Relaxed point defects in In4Sc7Lu8HfN20 (R3m)

Each is one defect in a periodic cell, named by the atoms that it adds and removes. Nearby atoms may have rearranged, and its site needn't be the most stable one. Unless it was free, the lattice is the bulk crystal's, which may come from another functional.

One interstitial H atom (HHfIn4Lu8N20Sc7), relaxed in r2SCAN with the lattice free:
41
Lattice="3.295 5.7071 0 0 -11.4141 0 0 26.6329 -13.2604" pbc="T T T"
In 1.649 18.069 -13.256
In 1.645 23.776 -13.256
In 3.295 26.633 -13.256
N 1.64 19.969 -11.914
N 3.295 22.834 -11.914
N 1.654 25.676 -11.914
N 3.295 28.533 -11.926
Lu 1.643 16.166 -10.577
Lu 3.295 19.026 -10.577
Lu 1.651 21.873 -10.577
Lu 3.295 24.729 -10.557
N 1.623 12.35 -9.191
N 3.295 15.244 -9.191
N 1.671 18.057 -9.191
N 3.295 20.924 -9.213
Sc 1.66 8.566 -7.921
Sc 3.295 11.397 -7.921
Sc 1.634 14.273 -7.921
Hf 3.295 17.119 -7.88
N 1.62 10.477 -6.641
N 3.295 13.315 -6.63
N 1.674 16.184 -6.641
N 3.295 18.99 -6.641
Sc 1.547 6.714 -5.376
Sc 3.295 9.51 -5.372
Sc 1.747 12.421 -5.376
Sc 3.295 15.101 -5.376
H 3.295 5.705 -5.053
N 1.655 2.847 -4.066
N 1.639 8.554 -4.066
N 3.295 11.422 -4.066
N 3.295 5.705 -4.019
Lu 1.67 -0.966 -2.686
Lu 3.295 1.901 -2.678
Lu 1.624 4.741 -2.686
Lu 3.295 7.634 -2.686
N 1.656 -4.763 -1.361
N 3.295 -1.904 -1.365
N 1.638 0.944 -1.361
N 3.295 3.813 -1.361
In 3.295 5.705 -0.005
